Relaxed crystal structures

KH3F4 (R-3c), relaxed in r2SCAN+rVV10:
{"group": "R-3c", "cell": {"a": 7.403, "c": 11.199}, "sites": [["K", "6b", 0, 0, 0], ["F", "6a", 0, 0, 0.25], ["F", "18e", 0.324, 0, 0.25], ["H", "18e", 0.1916, 0, 0.25]]}

KH4F5 (I-42m), relaxed in r2SCAN+rVV10:
{"group": "I-42m", "cell": {"a": 6.076, "c": 6.647}, "sites": [["K", "2a", 0, 0, 0], ["H", "8i", 0.1459, 0.1459, 0.3812], ["F", "2b", 0, 0, 0.5], ["F", "8i", 0.2341, 0.2341, 0.2913]]}

KH4F5 (P4/nbm), relaxed in r2SCAN+rVV10:
{"group": "P4/nbm", "origin": 1, "cell": {"a": 6.266, "c": 6.045}, "sites": [["K", "2a", 0, 0, 0], ["F", "2d", 0, 0.5, 0.5], ["F", "8m", 0.2138, 0.7138, 0.2493], ["H", "8m", 0.1302, 0.6302, 0.3532]]}

KH4F5 (Cmcm), relaxed in r2SCAN+rVV10:
{"group": "Cmcm", "cell": {"a": 8.535, "b": 6.82, "c": 8.477}, "sites": [["K", "4c", 0, 0.051, 0.25], ["F", "4c", 0, 0.548, 0.25], ["F", "8f", 0, 0.7614, 0.481], ["H", "8f", 0, 0.6691, 0.3947], ["F", "8g", 0.2336, 0.3415, 0.25], ["H", "8g", 0.1447, 0.4289, 0.25]]}

K2H7F9 (P1), relaxed in r2SCAN+rVV10:
{"group": "P1", "cell": {"a": 6.076, "b": 5.969, "c": 7.333, "alpha": 72.94, "beta": 68.38, "gamma": 93.74}, "sites": [["K", "1a", 0.5, 0.5, 0], ["K", "1a", 0.2299, 0.6849, 0.5364], ["F", "1a", 0.9825, 0.986, 1.0361], ["F", "1a", 0.6467, 0.667, 0.2435], ["F", "1a", 0.2942, 0.8344, 0.8259], ["F", "1a", 0.8828, 0.3179, 0.8291], ["H", "1a", 0.788, 0.8016, 0.1604], ["H", "1a", 0.1671, 0.9006, 0.9127], ["H", "1a", 0.9255, 0.1795, 0.914], ["F", "1a", 0.7299, 0.2016, 0.4909], ["F", "1a", 0.4845, 0.126, 0.311], ["F", "1a", 0.091, 0.5095, 0.295], ["F", "1a", 0.4287, 0.3609, 0.7172], ["F", "1a", 0.8381, 0.8553, 0.6871], ["H", "1a", 0.589, 0.1582, 0.3772], ["H", "1a", 0.9429, 0.3903, 0.3692], ["H", "1a", 0.5498, 0.2934, 0.633], ["H", "1a", 0.7905, -0.0064, 0.6139]]}

KH3F4 (R3), relaxed in r2SCAN:
{"group": "R3", "cell": {"a": 6.601, "c": 8.588}, "sites": [["K", "3a", 0, 0, 0], ["F", "3a", 0, 0, 0.3372], ["F", "9b", 0.2985, 0.9387, 0.4484], ["H", "9b", 0.1734, 0.9572, 0.4017]]}

KHF2 (Pa-3), relaxed in r2SCAN+rVV10:
{"group": "Pa-3", "cell": {"a": 6.247}, "sites": [["K", "4a", 0, 0, 0], ["H", "4b", 0.5, 0.5, 0.5], ["F", "8c", 0.395, 0.395, 0.395]]}

KHF2 (Pnnm), relaxed in r2SCAN+rVV10:
{"group": "Pnnm", "cell": {"a": 5.171, "b": 6.109, "c": 3.979}, "sites": [["K", "2a", 0, 0, 0], ["H", "2c", 0, 0.5, 0], ["F", "4g", 0.1867, 0.402, 0]]}
